Relaxed structures from a DFT study of a Ga dangling bond (backed by two As and one O) near the interface of Al2O3 on cation-terminated In0.5Ga0.5As(001)

They can include metastable forms and reference structures, such as a clean host or a free molecule. Learned potentials proposed many of the starting structures, and made any amorphous part.

A periodic cell (Al116As96Ga56H3In56O196, charge +1), relaxed in HSE06:
523
Lattice="11.849 11.7451 0 -11.849 11.7451 0 0.4268 0.5867 31.418" pbc="T T T"
In -5.332 5.635 0.023
In -5.332 17.382 0.025
Ga -2.76 3.13 0.083
O -3.98 10.58 0.121
O 7.867 10.576 0.127
In -11.35 11.847 0.072
In 0.499 11.846 0.074
Ga -2.762 14.874 0.08
Ga 2.672 3.311 0.234
Ga 2.673 15.055 0.235
In -0.425 6.61 0.271
In -0.426 18.355 0.273
In -5.704 11.794 0.456
In 6.145 11.795 0.461
Ga -8.919 9.164 0.842
Ga 2.929 9.164 0.847
Ga -2.879 9.266 0.835
Ga 8.97 9.265 0.839
As 4.402 4.742 1.521
As 4.403 16.487 1.522
As -1.582 4.71 1.656
As -4.193 13.543 1.658
As 7.658 13.543 1.66
As -1.583 16.454 1.654
As -4.305 7.453 1.756
As 1.557 7.465 1.824
As -10.147 13.409 1.827
As 1.702 13.409 1.828
As -4.305 19.198 1.758
As 1.558 19.212 1.822
As -1.293 10.767 1.874
As 10.557 10.768 1.875
As -7.407 10.623 2.011
As 4.441 10.624 2.015
In 0.064 3.218 3.108
In -5.906 15.01 3.072
In 0.063 14.963 3.107
In 5.945 15.01 3.075
Ga 3.119 6.083 3.193
Ga -2.812 12.104 3.225
Ga 9.038 12.104 3.227
Ga 3.119 17.829 3.192
Ga -2.941 6.07 3.254
In -5.831 8.959 3.279
In 6.018 8.959 3.281
In 0.098 9.113 3.306
Ga -2.941 17.814 3.254
In 0.098 20.859 3.305
Ga -8.823 12.091 3.401
Ga 3.026 12.091 3.404
As 1.703 4.627 4.631
As -4.197 10.531 4.628
As 7.652 10.531 4.63
As 1.703 16.372 4.63
As -1.516 1.841 4.711
As -4.308 4.62 4.697
As -7.491 7.596 4.734
As -1.527 7.578 4.681
As 4.357 7.596 4.735
As -7.366 13.55 4.719
As 4.484 13.549 4.721
As -1.517 13.585 4.709
As -4.31 16.364 4.695
As -1.527 19.323 4.679
As -10.149 10.54 4.792
As 1.699 10.538 4.793
In 0.12 6.125 6.11
Ga -2.87 9.075 6.142
Ga 8.98 9.074 6.142
In -5.793 11.992 6.123
In 6.057 11.991 6.125
In 0.12 17.871 6.107
In 0.061 0.312 6.152
Ga -2.902 3.224 6.194
Ga 3.058 3.22 6.165
In -5.85 6.135 6.16
In 5.999 6.134 6.16
Ga -8.801 9.081 6.235
Ga 3.049 9.08 6.237
In 0.06 12.057 6.151
Ga -2.904 14.969 6.19
Ga 3.057 14.965 6.165
As 1.687 1.75 7.63
As -1.495 4.693 7.621
As 4.41 4.682 7.645
As -4.249 7.621 7.62
As 1.67 7.59 7.65
As 7.599 7.62 7.62
As -7.402 10.565 7.639
As -1.515 10.555 7.615
As 4.447 10.564 7.641
As 10.332 10.556 7.614
As -4.24 13.464 7.646
As 1.686 13.493 7.629
As 7.609 13.463 7.648
As -1.497 16.438 7.616
As 4.409 16.427 7.643
As 1.668 19.337 7.646
In 0.085 3.212 9.099
Ga 3.051 6.139 9.108
Ga -2.861 6.161 9.079
In -5.837 9.079 9.107
In 0.065 9.081 9.083
In 6.015 9.079 9.11
Ga -8.794 12.025 9.091
Ga -2.868 12.004 9.106
Ga 3.057 12.026 9.092
Ga 8.983 12.004 9.11
In -5.836 14.952 9.091
In 0.083 14.958 9.092
In 6.013 14.955 9.093
Ga -2.859 17.907 9.075
Ga 3.05 17.886 9.102
In 0.065 20.827 9.081
As -4.227 4.695 10.549
As -10.188 10.554 10.543
As 1.665 10.551 10.545
As -4.227 16.44 10.548
As 1.67 4.699 10.575
As -1.5 7.604 10.58
As 4.43 7.586 10.58
As -4.232 10.534 10.58
As 7.618 10.531 10.583
As -7.432 13.498 10.569
As -1.494 13.475 10.577
As 4.416 13.498 10.569
As 10.352 13.477 10.578
As 1.665 16.444 10.566
As -1.502 19.348 10.578
As 4.427 19.333 10.573
Ga -2.856 3.238 12.014
Ga 3.039 3.229 12.01
Ga -2.888 9.042 12.038
Ga 8.973 9.048 12.043
Ga 3.012 9.051 11.977
In -5.805 12.047 12.014
In 6.054 12.058 12.017
Ga -2.853 14.983 12.004
Ga 3.042 14.986 12.002
Ga 3.008 20.797 11.971
In 6.059 6.15 12.064
In -5.796 6.151 12.059
In 0.094 6.154 12.079
In 0.098 12.008 12.059
In 11.939 12.007 12.059
In 0.105 17.909 12.071
As -7.451 10.521 13.362
As 4.406 10.522 13.361
As 1.651 1.82 13.487
As -1.485 4.66 13.545
As 4.435 4.67 13.499
As -1.515 10.494 13.499
As 10.323 10.505 13.503
As -4.214 13.556 13.486
As 1.665 13.56 13.486
As 7.63 13.56 13.49
As -1.476 16.402 13.539
As 4.427 16.417 13.488
As -4.194 7.583 13.582
As 1.672 7.647 13.556
As -4.192 19.326 13.591
As 1.671 19.399 13.555
Ga -8.787 12.018 14.758
Ga 3.097 12.033 14.767
Ga 3.052 6.119 14.947
In -5.866 9.137 14.876
In 6.005 9.163 14.883
Ga -2.869 12.022 14.878
Ga 8.993 12.051 14.901
Ga 3.071 17.884 14.939
In -5.877 14.922 14.994
In 5.984 14.958 14.996
In 0.082 3.23 15.089
Ga -2.827 6.068 15.077
In -0.039 8.989 15.062
In 0.123 15.009 15.071
Ga -2.765 17.85 15.065
In -0.029 20.764 15.054
As -10.254 10.722 16.233
As 1.608 10.706 16.207
As -4.4 10.76 16.308
As 7.454 10.779 16.318
As -7.348 13.227 16.339
As 4.531 13.238 16.339
As 4.506 7.591 16.363
As 4.508 19.331 16.389
As 1.76 4.709 16.495
As -1.38 13.302 16.486
As 10.371 13.361 16.494
As 7.642 16.297 16.536
As 1.785 16.465 16.497
As -4.206 16.332 16.562
As -1.455 7.448 16.686
As -1.437 19.211 16.694
Ga 2.901 9.062 17.425
Ga 2.902 20.818 17.418
Ga -3.083 9.116 17.508
Ga 8.761 9.127 17.505
Ga -8.777 14.669 17.645
Ga 3.094 14.667 17.64
Ga -3.217 14.327 17.655
In -5.43 6.456 17.805
In 6.365 6.493 17.836
In 0.409 0.522 18.025
Ga 8.871 14.579 18.017
In 0.518 12.196 18.076
O 1.542 8.001 18.166
O 1.538 19.765 18.166
In 0.494 6.196 18.309
In -5.828 12.075 18.274
In 6.098 12.152 18.295
In 0.529 17.953 18.309
O -4.463 8.172 18.397
O 7.392 8.172 18.404
O 1.628 2.138 18.598
O 1.639 13.885 18.592
O -4.014 13.239 18.893
O 7.856 13.248 18.937
H -2.21 3.726 19.035
O -7.502 15.083 18.953
O 4.352 15.091 18.956
O -9.013 10.028 19.1
O 2.822 10.035 19.096
O -3.083 10.175 19.122
O 8.768 10.174 19.125
O 3.406 6.03 19.521
O 3.377 17.77 19.525
Al 1.371 8.976 19.605
O -7.507 12.445 19.608
O 4.358 12.458 19.602
Al 1.376 20.742 19.604
O -6.106 10.262 19.672
O 5.748 10.265 19.674
O 0.746 4.639 19.769
Al 4.598 4.837 19.806
Al -4.606 9.305 19.765
O -0.323 9.349 19.837
Al 7.244 9.314 19.769
O 0.723 16.38 19.759
Al 4.592 16.594 19.804
O -5.759 17.576 19.801
O 6.076 17.593 19.791
O 11.664 11.784 19.943
O -0.316 21.103 19.853
O -0.166 11.772 19.963
Al 1.178 2.972 20.085
Al -1.633 10.648 20.134
Al 10.214 10.652 20.137
Al 4.063 10.8 20.15
Al 1.179 14.72 20.077
Al -7.799 10.791 20.167
O -0.023 6.975 20.467
O -0.028 18.719 20.464
Al -7.445 13.995 20.582
Al 4.407 14.004 20.587
Al -3.806 13.23 20.741
O -0.354 2.514 20.828
Al 8.041 13.231 20.76
O -0.369 14.259 20.795
O -5.536 13.956 20.874
O 6.304 13.964 20.906
Al 3.13 6.816 21.005
O 2.307 8.327 20.952
Al 3.123 18.567 21.009
O 2.299 20.078 20.957
O 2.634 2.945 21.096
O -2.249 12.244 21.096
O 9.6 12.242 21.12
O 2.625 14.694 21.092
O -4.631 8.219 21.196
O 7.22 8.218 21.196
Al 0.486 17.274 21.248
Al 0.485 5.527 21.253
Al -0.813 8.35 21.338
Al -0.81 20.096 21.34
Al -5.624 6.719 21.363
Al 6.23 6.722 21.37
O -2.233 9.543 21.405
O -3.229 14.865 21.421
O -7.052 15.764 21.383
O 4.78 15.776 21.385
O -2.233 21.283 21.405
O 8.599 14.85 21.505
Al -0.396 12.609 21.639
Al 11.451 12.6 21.634
O -8.629 10.63 21.81
O 3.222 10.631 21.798
O -4.467 11.937 21.907
O 7.376 11.939 21.926
Al -1.517 15.04 21.937
Al -5.124 15.442 21.889
Al 6.745 15.439 21.919
Al -1.523 3.294 21.95
O 2.152 5.667 21.992
O 4.584 6.932 21.989
O 2.145 17.413 21.992
O 4.58 18.679 21.987
O -0.862 4.921 22.236
O -7.501 12.944 22.17
O 4.339 12.948 22.174
O -0.858 16.663 22.23
O -4.88 17.184 22.347
Al 3.091 4.089 22.449
O -10.568 12.681 22.386
O 1.284 12.685 22.382
Al 3.098 15.84 22.441
O 6.96 17.191 22.358
O -1.921 7.398 22.464
Al -3.324 8.556 22.493
O 0.374 9.055 22.514
Al 2.191 9.258 22.469
O -1.92 19.138 22.465
Al -3.322 20.298 22.493
O 0.37 20.794 22.528
Al 2.185 21.002 22.478
Al -5.822 12.834 22.61
Al 6.018 12.841 22.619
Al -2.832 11.493 22.794
Al 9.014 11.495 22.808
Al -8.944 12.124 22.821
Al 2.905 12.116 22.817
O -0.95 11.436 23.001
O 10.9 11.436 23.013
O -0.805 14.061 23.232
O -0.81 2.323 23.254
O -5.263 14.438 23.329
O 6.56 14.441 23.362
Al -1.544 6.042 23.496
Al -1.533 17.785 23.494
O 1.63 3.754 23.609
O 2.912 8.106 23.629
O 1.638 15.499 23.61
O 2.915 19.85 23.632
O 4.187 4.763 23.694
O -3.268 9.968 23.656
O 8.581 9.96 23.66
O 4.187 16.51 23.7
Al 1.065 2.067 23.791
Al 3.83 6.566 23.807
O -4.212 7.694 23.83
Al -0.011 10.225 23.805
Al 1.081 13.811 23.791
Al 3.841 18.314 23.813
O -4.218 19.428 23.826
Al -0.012 21.97 23.815
O -2.963 12.911 23.935
Al -4.548 5.996 24.047
O 8.878 12.904 23.956
Al -4.521 17.724 24.032
O 1.821 10.333 24.057
O 1.819 22.076 24.066
O -2.872 5.187 24.244
O -2.859 16.916 24.233
O -0.068 6.367 24.439
O -5.63 12.212 24.371
O 6.208 12.207 24.381
O -9.019 13.045 24.356
O 2.828 13.033 24.359
O -0.062 18.109 24.44
Al -4.466 13.524 24.583
Al 7.373 13.518 24.6
Al 1.207 5.114 24.731
O 5.294 6.809 24.748
Al 1.217 16.86 24.73
O 5.316 18.569 24.735
Al -1.508 13.435 24.907
Al 10.338 13.435 24.916
Al -3.643 8.948 25.09
Al 8.202 8.94 25.092
Al 2.428 8.982 25.09
Al 2.43 20.726 25.094
O 0.268 1.461 25.235
O 2.656 5.943 25.247
O -0.795 9.564 25.228
O 0.269 13.208 25.227
Al -6.784 16.438 25.247
Al 5.065 16.403 25.245
O -5.019 16.538 25.237
O 6.823 16.535 25.244
O -0.796 21.305 25.237
O 2.662 17.694 25.251
O 6.383 9.549 25.395
O -5.464 9.559 25.395
O -2.343 7.572 25.547
O -2.346 19.309 25.543
Al -3.288 4.15 25.718
Al -0.419 7.777 25.704
Al -3.282 15.893 25.717
Al -0.416 19.52 25.705
O -1.583 3.369 25.792
O -1.577 15.114 25.786
Al -6.422 8.172 25.897
Al 5.421 8.165 25.899
Al -5.733 11.242 25.86
Al 6.114 11.232 25.865
Al -8.125 13.234 25.883
Al 3.724 13.216 25.886
O -3.976 14.268 26.041
O -7.203 14.803 25.963
O 4.647 14.783 25.967
O 7.868 14.269 26.054
O 1.272 8.32 26.207
O 3.752 8.767 26.208
O 1.275 20.062 26.21
O 3.756 20.511 26.21
O 1.057 4.315 26.311
O -2.072 12.255 26.278
O 9.778 12.253 26.29
O 1.063 16.06 26.31
O -7.234 11.837 26.534
O 4.612 11.821 26.544
O -3.223 9.709 26.68
O 8.624 9.703 26.682
Al -1.533 10.515 26.689
Al 10.315 10.513 26.695
Al 0.768 1.058 26.839
Al 0.767 12.804 26.834
O 4.549 5.38 26.91
O 4.554 17.113 26.902
Al 2.641 5.116 27.017
Al 2.646 16.86 27.019
Al -0.402 3.672 27.097
O -0.686 6.576 27.051
Al -2.449 6.663 27.051
O -5.251 7.481 27.081
O 6.593 7.482 27.086
O 0.273 11.187 27.055
O -9.427 13.245 27.118
O 2.421 13.239 27.12
Al -0.398 15.418 27.094
O -0.685 18.322 27.053
Al -2.448 18.407 27.053
O 0.276 22.931 27.059
O -4.867 12.065 27.213
O 6.98 12.062 27.215
O -3.114 5.06 27.255
O -3.111 16.805 27.252
Al -3.36 13.047 27.376
Al 8.488 13.044 27.381
Al 2.628 8.105 27.59
Al 2.63 19.848 27.591
Al -6.978 15.43 27.732
Al 4.873 15.422 27.736
O -0.27 2.075 27.875
O -0.271 13.819 27.87
O 1.944 6.465 27.977
Al 7.657 8.849 28.026
Al -4.188 8.85 28.024
O 1.946 18.208 27.981
Al 5.615 6.349 28.131
Al 5.621 18.088 28.124
O 3.121 3.822 28.205
O -0.996 9.462 28.2
O 3.124 15.564 28.205
O -0.998 21.207 28.206
Al 0.286 6.214 28.445
O 4.19 7.579 28.401
O -5.757 9.71 28.44
O 6.09 9.716 28.442
Al -6.406 12.139 28.351
Al 5.442 12.129 28.356
Al 0.287 17.959 28.447
O 4.194 19.316 28.397
O -2.961 7.478 28.46
O -6.917 13.861 28.467
O 4.932 13.853 28.471
O -3.09 14.437 28.521
O 8.772 14.435 28.528
O -5.577 16.383 28.476
O 6.275 16.376 28.476
O -2.962 19.221 28.462
Al 0.398 10.415 28.603
Al 0.398 22.161 28.608
O -0.074 4.503 28.688
O 1.992 9.537 28.676
Al -3.84 15.988 28.72
Al 8.014 15.984 28.722
O -0.072 16.247 28.686
O 1.994 21.282 28.676
O -2.583 12.085 28.838
O 9.261 12.082 28.845
Al -8.746 13.713 28.753
Al 3.102 13.709 28.755
O -8.107 11.915 29.134
O 3.738 11.913 29.14
Al -1.217 13.125 29.239
Al 10.623 13.13 29.24
Al -1.832 8.486 29.447
Al -6.628 8.57 29.42
Al 5.219 8.576 29.424
O -3.374 9.527 29.494
O 8.471 9.522 29.498
Al -1.834 20.229 29.45
O -0.38 7.198 29.676
Al -8.791 10.485 29.749
O -0.05 11.76 29.721
O -0.381 18.941 29.678
O -0.054 23.508 29.723
O -5.654 7.114 29.752
O 6.193 7.12 29.756
Al 3.053 10.483 29.753
Al -3.76 11.176 29.775
Al 8.086 11.171 29.781
O -5.314 12.044 29.832
O 6.533 12.041 29.837
O 1.739 2.133 29.914
O 1.737 13.876 29.913
Al 0.653 3.535 30.02
Al 0.654 15.28 30.02
O -3.532 4.756 30.444
O -3.533 16.503 30.443
O -0.948 2.678 30.559
O -7.646 9.386 30.572
O 4.201 9.388 30.577
O -0.949 14.422 30.555
H -7.701 15 30.684
H 4.147 14.996 30.686
O 1.5 4.641 31.073
O 1.5 16.385 31.074
O -1.397 8.795 31.177
O -9.678 10.783 31.235
O 2.167 10.78 31.24
O -1.398 20.538 31.179
